Relaxed structures: P63/mmc C(0001) on P6/mmm ScB2(10-11)

13 cells of C(0001) on 5 of ScB2(10-11), with [2-750] along [10-1-2]; the film is strained by +2.5% and +0.7% in the plane and +0.4% along its normal. The learned potential PET-MAD placed the film on the substrate, for up to three pairs of terminations. DFT then relaxed up to 6 Å on each side of the interface, with the rest of the substrate held and the rest of the film rigid, and the same atoms of each slab alone.

The interface (B60C104Sc30), relaxed in r2SCAN+rVV10:
194
Lattice="0 8.9147 0 -7.8582 -4.4573 0 0 0 38.4" pbc="T T F"
B -7.855 -1.923 7.091
B -4.712 -1.923 7.091
B -6.284 2.534 7.091
B -3.14 2.534 7.091
B -1.569 6.991 7.091
Sc -4.715 0.629 7.183
Sc -1.571 0.629 7.183
Sc -6.286 5.087 7.183
Sc -3.143 5.087 7.183
Sc 0 5.087 7.183
B -6.283 -1.355 7.548
B -3.14 -1.355 7.548
B -7.855 3.102 7.548
B -4.712 3.102 7.548
B -1.568 3.102 7.548
B -6.285 -0.185 9.019
B -3.142 -0.185 9.019
B -7.857 4.272 9.019
B -4.714 4.272 9.019
B -1.571 4.272 9.019
Sc -4.715 -2.159 9.44
Sc -6.287 2.298 9.44
Sc -3.143 2.298 9.44
Sc 0 2.298 9.44
Sc -1.572 6.755 9.44
B -4.715 0.341 9.727
B -1.572 0.341 9.727
B -6.287 4.798 9.727
B -3.144 4.798 9.727
B 0 4.798 9.727
B -6.285 -3.029 11.185
B -7.857 1.428 11.185
B -4.714 1.428 11.185
B -1.571 1.428 11.185
B -3.142 5.885 11.185
Sc -6.287 -0.516 11.536
Sc -3.144 -0.516 11.536
Sc -4.716 3.941 11.536
Sc -1.572 3.941 11.536
Sc -0.001 8.399 11.536
B -4.715 -2.482 11.893
B -6.287 1.976 11.893
B -3.143 1.976 11.893
B 0 1.976 11.893
B -1.572 6.433 11.893
B -4.715 -1.373 13.33
B -6.287 3.084 13.33
B -3.143 3.084 13.33
B 0 3.084 13.33
B -1.572 7.541 13.33
Sc -6.287 -3.327 13.712
Sc -4.717 1.13 13.711
Sc -1.572 1.131 13.712
Sc -3.145 5.587 13.711
Sc 0 5.588 13.712
B -6.289 -0.826 14.05
B -4.717 3.631 14.05
B -0.002 8.089 14.05
B -3.145 -0.826 14.051
B -1.573 3.632 14.051
B -6.288 0.282 15.504
B -3.146 0.282 15.506
B -0.001 0.282 15.505
B -4.717 4.739 15.504
B -1.574 4.739 15.506
Sc -4.719 -1.659 15.795
Sc -6.291 2.796 15.795
Sc -3.146 2.8 15.795
Sc -0.004 2.797 15.796
Sc -1.575 7.256 15.795
B -4.716 0.801 16.211
B -1.574 0.797 16.215
B -6.287 5.257 16.211
B -3.145 5.257 16.213
B -0.002 5.254 16.213
B -4.715 1.966 17.649
B -6.286 -2.492 17.651
B -7.857 1.965 17.653
B -1.57 1.966 17.653
B -3.142 6.424 17.65
B -7.855 -1.947 18.097
B -4.715 -1.949 18.092
Sc -6.293 -0.005 18.09
Sc -3.142 -0.008 18.098
B -6.285 2.513 18.097
B -3.144 2.503 18.089
Sc -1.568 4.447 18.092
Sc -4.718 4.453 18.095
B -1.57 6.963 18.091
Sc 0 8.906 18.087
C -6.905 -3.642 21.065
C -7.31 -2.265 21.097
C -4.892 -1.586 21.087
C -6.299 -1.249 21.082
C -2.475 -0.895 21.098
C -3.883 -0.56 21.09
C -6.703 0.132 21.054
C -1.466 0.13 21.089
C -4.283 0.821 21.085
C -5.694 1.155 21.07
C -1.868 1.507 21.126
C -3.277 1.841 21.116
C -6.101 2.531 21.085
C -0.861 2.523 21.114
C -7.509 2.867 21.097
C -3.684 3.217 21.094
C -5.091 3.553 21.081
C -1.264 3.904 21.087
C -2.675 4.243 21.094
C -5.491 4.935 21.061
C -0.259 4.931 21.074
C -3.072 5.623 21.113
C -4.482 5.955 21.093
C -0.658 6.309 21.116
C -2.067 6.642 21.124
C -0.053 8.705 21.068
C -6.812 -3.809 24.43
C -5.803 -2.78 24.43
C -6.207 -1.408 24.427
C -7.615 -1.066 24.428
C -3.79 -0.722 24.429
C -5.198 -0.379 24.427
C -1.372 -0.037 24.428
C -2.78 0.307 24.428
C -5.605 0.992 24.428
C -0.362 0.992 24.427
C -7.013 1.333 24.428
C -3.186 1.678 24.431
C -4.594 2.02 24.43
C -0.768 2.363 24.43
C -7.417 2.705 24.429
C -2.175 2.707 24.431
C -4.999 3.391 24.426
C -6.407 3.734 24.428
C -2.581 4.078 24.428
C -3.989 4.42 24.427
C -0.165 4.762 24.429
C -1.572 5.108 24.429
C -4.395 5.791 24.429
C -1.978 6.479 24.431
C -3.386 6.821 24.43
C -0.966 7.506 24.43
C -6.948 -2.408 27.778
C -4.53 -1.722 27.778
C -5.939 -1.381 27.777
C -2.112 -1.036 27.778
C -3.521 -0.695 27.777
C -6.344 -0.008 27.778
C -1.103 -0.009 27.777
C -7.753 0.334 27.777
C -3.926 0.678 27.778
C -5.335 1.019 27.777
C -1.508 1.364 27.778
C -2.917 1.705 27.777
C -5.739 2.392 27.778
C -0.499 2.391 27.777
C -7.148 2.734 27.777
C -3.321 3.078 27.778
C -4.73 3.419 27.777
C -0.903 3.764 27.778
C -7.553 4.107 27.778
C -2.312 4.105 27.777
C -5.135 4.793 27.778
C -6.544 5.134 27.777
C -2.717 5.478 27.778
C -4.126 5.819 27.777
C -0.299 6.164 27.778
C -1.708 6.505 27.777
C -5.522 -2.765 31.302
C -5.927 -1.392 31.302
C -7.336 -1.051 31.302
C -3.509 -0.706 31.302
C -4.918 -0.365 31.302
C -1.091 -0.021 31.302
C -7.74 0.322 31.302
C -2.5 0.321 31.302
C -5.322 1.008 31.302
C -0.082 1.006 31.302
C -6.731 1.349 31.302
C -2.904 1.694 31.302
C -4.313 2.035 31.302
C -0.486 2.38 31.302
C -7.136 2.722 31.302
C -1.895 2.721 31.302
C -4.718 3.408 31.302
C -6.127 3.749 31.302
C -2.3 4.094 31.302
C -3.709 4.435 31.302
C -6.531 5.122 31.302
C -1.291 5.121 31.302
C -4.113 5.808 31.302
C -1.695 6.494 31.302
C -3.104 6.835 31.302
C -0.686 7.521 31.302

The strained slab of P63/mmc C(0001) alone (C104), relaxed in r2SCAN+rVV10:
104
Lattice="0 8.9147 0 -7.8582 -4.4573 0 0 0 24" pbc="T T F"
C -6.482 -3.362 6.962
C -6.889 -1.991 6.963
C -4.471 -1.305 6.965
C -5.877 -0.961 6.964
C -2.053 -0.62 6.967
C -3.46 -0.277 6.965
C -6.284 0.409 6.966
C -1.041 0.409 6.963
C -7.691 0.753 6.966
C -3.866 1.094 6.965
C -5.273 1.438 6.96
C -1.448 1.78 6.97
C -2.855 2.124 6.963
C -5.68 2.807 6.967
C -0.437 2.811 6.966
C -7.086 3.152 6.963
C -3.263 3.494 6.964
C -4.67 3.838 6.965
C -0.845 4.182 6.967
C -7.493 4.523 6.964
C -2.252 4.525 6.961
C -5.075 5.21 6.967
C -2.659 5.896 6.964
C -4.065 6.24 6.965
C -0.24 6.58 6.969
C -1.646 6.924 6.963
C -6.582 -3.392 10.353
C -5.573 -2.365 10.354
C -3.154 -1.676 10.355
C -5.976 -0.994 10.351
C -7.382 -0.65 10.355
C -3.562 -0.306 10.355
C -4.967 0.037 10.353
C -1.142 0.378 10.352
C -7.791 0.722 10.353
C -2.55 0.721 10.352
C -5.374 1.407 10.353
C -0.129 1.409 10.354
C -6.779 1.753 10.354
C -2.958 2.09 10.355
C -4.362 2.434 10.355
C -0.539 2.78 10.352
C -7.188 3.123 10.354
C -1.949 3.122 10.351
C -4.766 3.807 10.354
C -6.176 4.152 10.352
C -2.351 4.493 10.352
C -3.754 4.837 10.354
C -1.342 5.52 10.353
C -4.165 6.206 10.354
C -1.749 6.891 10.35
C -0.737 7.92 10.352
C -6.513 -3.357 13.743
C -6.917 -1.984 13.743
C -4.499 -1.298 13.743
C -5.908 -0.957 13.743
C -2.081 -0.613 13.743
C -3.49 -0.271 13.743
C -6.313 0.416 13.743
C -1.072 0.414 13.743
C -7.722 0.757 13.743
C -3.895 1.102 13.743
C -5.304 1.443 13.743
C -1.477 1.788 13.743
C -2.886 2.129 13.743
C -5.708 2.816 13.743
C -0.468 2.815 13.743
C -7.117 3.158 13.743
C -3.29 3.502 13.743
C -4.699 3.843 13.743
C -0.872 4.188 13.743
C -7.522 4.531 13.743
C -2.281 4.529 13.743
C -5.104 5.216 13.743
C -2.686 5.902 13.743
C -4.095 6.243 13.743
C -0.268 6.588 13.743
C -1.677 6.929 13.743
C -6.5 -3.368 17.267
C -5.491 -2.341 17.267
C -3.073 -1.656 17.267
C -5.896 -0.968 17.267
C -7.304 -0.627 17.267
C -3.478 -0.283 17.267
C -4.886 0.059 17.267
C -1.06 0.403 17.267
C -7.709 0.746 17.267
C -2.469 0.745 17.267
C -5.291 1.432 17.267
C -0.051 1.43 17.267
C -6.7 1.773 17.267
C -2.873 2.118 17.267
C -4.282 2.459 17.267
C -0.455 2.803 17.267
C -7.104 3.146 17.267
C -1.864 3.145 17.267
C -4.687 3.832 17.267
C -6.096 4.173 17.267
C -2.269 4.518 17.267
C -3.678 4.859 17.267
C -1.26 5.545 17.267
C -4.082 6.232 17.267
C -1.664 6.918 17.267
C -0.655 7.945 17.267
